Relaxed structures: AgPd2AuO4

One point defect at a time was put into AgPd2AuO4: O vacancy (4-fold site); Ag-on-Pd antisite (6-fold site); Pd vacancy (4-fold site). The perfect cell has 24 atoms. Its lattice was held, and the atoms relaxed.

AgPd2AuO4 (P2/m), relaxed in r2SCAN:
{"group": "P2/m", "cell": {"a": 6.329, "b": 3.031, "c": 6.332, "beta": 119.62}, "sites": [["Ag", "1a", 0, 0, 0], ["Au", "1c", 0, 0, 0.5], ["O", "2m", 0.2592, 0, 0.8533], ["O", "2n", 0.3986, 0.5, 0.2575], ["Pd", "1e", 0.5, 0.5, 0], ["Pd", "1g", 0.5, 0, 0.5]]}

AgPd2AuO4 (P2/m), relaxed in PBEsol:
{"group": "P2/m", "cell": {"a": 6.262, "b": 3.022, "c": 6.3, "beta": 119.55}, "sites": [["Ag", "1a", 0, 0, 0], ["Au", "1c", 0, 0, 0.5], ["O", "2m", 0.2553, 0, 0.8551], ["O", "2n", 0.3999, 0.5, 0.2594], ["Pd", "1e", 0.5, 0.5, 0], ["Pd", "1g", 0.5, 0, 0.5]]}

AgPd2AuO4 (P2/m), relaxed in r2SCAN+rVV10:
{"group": "P2/m", "cell": {"a": 6.278, "b": 3.016, "c": 6.303, "beta": 119.29}, "sites": [["Ag", "1a", 0, 0, 0], ["Au", "1c", 0, 0, 0.5], ["O", "2m", 0.2589, 0, 0.8528], ["O", "2n", 0.3955, 0.5, 0.2564], ["Pd", "1e", 0.5, 0.5, 0], ["Pd", "1g", 0.5, 0, 0.5]]}

A neutral O vacancy (4-fold site) in AgPd2AuO4 (P2/m), 24-atom cell, relaxed in r2SCAN:
23
Lattice="-3.1246 3.031 5.5044 -6.3315 -3.031 0.004 3.207 -3.031 5.5005" pbc="T T T"
O -1.73 0.005 1.502
O -5.927 -1.499 2.211
O 0.412 -1.492 2.2
Pd -4.71 -3.007 2.797
Pd -4.718 0.012 2.787
Pd -1.542 1.49 2.81
Pd -1.516 -1.45 2.86
O -3.483 -1.459 3.406
O -1.381 -3.053 4.126
Au -0.17 0.065 5.114
Ag -3.263 -3.079 5.478
Au -6.257 -0.051 5.477
Ag -2.899 -0.06 5.497
Ag -3.138 3.006 5.523
Au 0.035 -3.043 5.563
O -4.994 -3.01 6.878
O -4.831 -0.056 6.857
O -2.725 -1.517 7.683
Pd -4.683 -1.518 8.225
Pd -1.503 0.005 8.247
O -6.621 -1.511 8.808
O -0.292 -1.532 8.862
O -4.519 -3.01 9.594

A neutral O vacancy (4-fold site) in AgPd2AuO4 (P2/m), 24-atom cell, relaxed in PBEsol:
23
Lattice="-3.0966 3.0219 5.4422 -6.3002 -3.0219 -0.0104 3.2036 -3.0219 5.4526" pbc="T T T"
Ag -0.015 -0.012 0.022
O -1.698 -0.001 1.469
O -5.894 -1.499 2.192
O 0.415 -1.491 2.194
Pd -4.682 -3 2.757
Pd -1.505 -1.445 2.839
Pd -4.695 0.008 2.752
Pd -1.533 1.472 2.796
O -3.469 -1.456 3.354
O -1.396 -3.045 4.102
Au -0.136 0.071 5.084
Ag -3.241 -3.059 5.407
Ag -2.831 -0.054 5.43
Au -6.212 -0.041 5.4
Au 0.04 -3.039 5.513
O -4.763 -0.053 6.748
O -4.936 -2.995 6.762
O -2.689 -1.515 7.611
Pd -4.645 -1.513 8.124
Pd -1.482 0.002 8.163
O -6.578 -1.51 8.689
O -0.284 -1.532 8.763
O -4.503 -3 9.502

A neutral O vacancy (4-fold site) in AgPd2AuO4 (P2/m), 24-atom cell, relaxed in r2SCAN+rVV10:
23
Lattice="-3.0895 3.0162 5.4654 -6.3033 -3.0162 -0.0204 3.2138 -3.0162 5.4857" pbc="T T T"
Ag -0.018 -0.015 0.017
O -1.718 0.004 1.487
O -5.89 -1.493 2.158
O 0.422 -1.487 2.171
Pd -4.677 -2.993 2.759
Pd -1.497 -1.442 2.844
Pd -4.687 0.01 2.754
Pd -1.524 1.478 2.797
O -3.458 -1.454 3.392
O -1.36 -3.039 4.105
Au -0.146 0.059 5.085
Ag -3.234 -3.06 5.439
Au -6.205 -0.046 5.43
Ag -2.863 -0.044 5.446
Au 0.056 -3.031 5.537
O -4.953 -3.005 6.832
O -4.779 -0.05 6.805
O -2.68 -1.512 7.614
Pd -4.629 -1.511 8.168
Pd -1.464 0.003 8.198
O -6.56 -1.504 8.755
O -0.26 -1.527 8.837
O -4.459 -2.995 9.536

A neutral Ag-on-Pd antisite (6-fold site) in AgPd2AuO4 (P2/m), 24-atom cell, relaxed in r2SCAN:
24
Lattice="-3.1246 3.031 5.5044 -6.3315 -3.031 0.004 3.207 -3.031 5.5005" pbc="T T T"
Ag 0 0 0
O -1.697 -0.176 1.314
O -5.92 -1.505 2.173
O 0.394 -1.541 2.216
Pd -4.733 -3.028 2.726
Pd -1.556 -1.556 2.743
Pd -4.728 0 2.754
Ag -1.562 1.515 2.752
O -3.51 -1.53 3.267
O -1.419 -3.022 4.122
O -1.409 -0.168 4.163
Au 0.051 -3.114 5.479
Ag -3.137 -2.994 5.499
Ag -3.112 -0.037 5.51
Au 0.041 0 5.502
Au -6.3 0.083 5.529
O -4.84 -2.863 6.846
O -4.83 -0.009 6.887
O -2.739 -1.501 7.742
Pd -4.693 -1.475 8.265
Pd -1.516 -0.003 8.283
O -6.643 -1.49 8.793
O -0.329 -1.526 8.836
O -4.552 -2.855 9.695

A neutral Ag-on-Pd antisite (6-fold site) in AgPd2AuO4 (P2/m), 24-atom cell, relaxed in PBEsol:
24
Lattice="-3.0966 3.0219 5.4422 -6.3002 -3.0219 -0.0104 3.2036 -3.0219 5.4526" pbc="T T T"
Ag 0 0 0
O -1.67 -0.165 1.289
O -5.874 -1.501 2.135
O 0.406 -1.536 2.194
Pd -4.701 -3.019 2.682
Pd -1.541 -1.551 2.713
Pd -4.698 0 2.716
Ag -1.548 1.511 2.721
O -3.492 -1.526 3.223
O -1.42 -3.015 4.094
O -1.41 -0.165 4.135
Au 0.064 -3.101 5.426
Ag -3.109 -2.978 5.436
Ag -3.085 -0.044 5.448
Au 0.053 0 5.447
Au -6.258 0.079 5.459
O -4.783 -2.857 6.75
O -4.773 -0.007 6.791
O -2.701 -1.496 7.661
Pd -4.653 -1.471 8.171
Pd -1.492 -0.003 8.203
O -6.599 -1.486 8.69
O -0.319 -1.521 8.749
O -4.524 -2.857 9.595

A neutral Ag-on-Pd antisite (6-fold site) in AgPd2AuO4 (P2/m), 24-atom cell, relaxed in r2SCAN+rVV10:
24
Lattice="-3.0895 3.0162 5.4654 -6.3033 -3.0162 -0.0204 3.2138 -3.0162 5.4857" pbc="T T T"
Ag 0 0 0
O -1.689 -0.17 1.301
O -5.885 -1.498 2.122
O 0.404 -1.534 2.186
Pd -4.702 -3.013 2.695
Pd -1.539 -1.548 2.724
Pd -4.696 0 2.722
Ag -1.545 1.508 2.733
O -3.485 -1.522 3.256
O -1.394 -3.007 4.098
O -1.384 -0.164 4.137
Au 0.071 -3.094 5.454
Ag -3.101 -2.983 5.461
Ag -3.078 -0.034 5.47
Au 0.062 0 5.476
Au -6.25 0.078 5.477
O -4.795 -2.852 6.794
O -4.785 -0.009 6.833
O -2.694 -1.494 7.674
Pd -4.64 -1.468 8.207
Pd -1.477 -0.003 8.236
O -6.583 -1.482 8.744
O -0.294 -1.518 8.809
O -4.49 -2.846 9.629

A neutral Pd vacancy (4-fold site) in AgPd2AuO4 (P2/m), 24-atom cell, relaxed in r2SCAN:
23
Lattice="-3.1246 3.031 5.5044 -6.3315 -3.031 0.004 3.207 -3.031 5.5005" pbc="T T T"
Ag -5.832 -2.93 0.516
O -1.725 0.005 1.406
O -5.99 -1.407 2.147
Pd -1.562 -1.515 2.752
Pd -4.733 -0.045 2.753
O -3.441 -1.341 3.464
O -1.327 0.027 4.041
O -1.399 -3.036 4.098
Ag -3.624 -3.132 4.993
Au 0.041 -3.031 5.502
Au -6.233 -0.022 5.475
Ag -3.125 0 5.504
Au -0.016 0.022 5.534
O -4.91 -3.013 6.937
O -4.922 -0.027 6.968
O -2.808 1.341 7.545
O -2.72 -1.512 7.728
Pd -4.685 -4.526 8.235
Pd -4.688 -1.536 8.279
Pd -1.516 0.045 8.256
O -0.322 -1.519 8.782
O -6.591 -1.624 8.865
O -4.463 -3.049 9.576

A neutral Pd vacancy (4-fold site) in AgPd2AuO4 (P2/m), 24-atom cell, relaxed in PBEsol:
23
Lattice="-3.0966 3.0219 5.4422 -6.3002 -3.0219 -0.0104 3.2036 -3.0219 5.4526" pbc="T T T"
Ag -5.768 -2.832 0.534
O -1.701 0.012 1.381
O -5.94 -1.437 2.198
Pd -1.548 -1.511 2.721
Pd -4.703 -0.043 2.751
O -3.411 -1.326 3.476
O -1.34 0.03 4.029
O -1.396 -3.034 4.061
Ag -3.629 -3.212 4.898
Au 0.053 -3.022 5.447
Au -6.188 -0.027 5.394
Ag -3.097 0 5.442
Au -0.005 0.027 5.491
O -4.835 -3.014 6.835
O -4.853 -0.03 6.856
O -2.783 1.326 7.409
O -2.677 -1.522 7.646
Pd -1.49 0.043 8.133
Pd -4.654 -4.511 8.155
Pd -4.636 -1.533 8.171
O -6.554 -1.585 8.676
O -0.313 -1.5 8.691
O -4.455 -3.03 9.491

A neutral Pd vacancy (4-fold site) in AgPd2AuO4 (P2/m), 24-atom cell, relaxed in r2SCAN+rVV10:
23
Lattice="-3.0895 3.0162 5.4654 -6.3033 -3.0162 -0.0204 3.2138 -3.0162 5.4857" pbc="T T T"
Ag -5.814 -2.914 0.462
O -1.71 0.003 1.385
O -5.952 -1.405 2.093
Pd -1.545 -1.508 2.733
Pd -4.701 -0.049 2.716
O -3.421 -1.346 3.438
O -1.311 0.026 4.02
O -1.38 -3.019 4.08
Ag -3.578 -3.118 4.983
Au -6.178 -0.021 5.42
Au 0.062 -3.016 5.476
Ag -3.09 0 5.465
Au -0.001 0.021 5.511
O -4.864 -2.997 6.883
O -4.868 -0.026 6.91
O -2.758 1.346 7.493
O -2.674 -1.504 7.659
Pd -4.634 -4.507 8.176
Pd -4.635 -1.526 8.221
Pd -1.478 0.049 8.215
O -6.53 -1.612 8.818
O -0.291 -1.512 8.757
O -4.404 -3.035 9.513
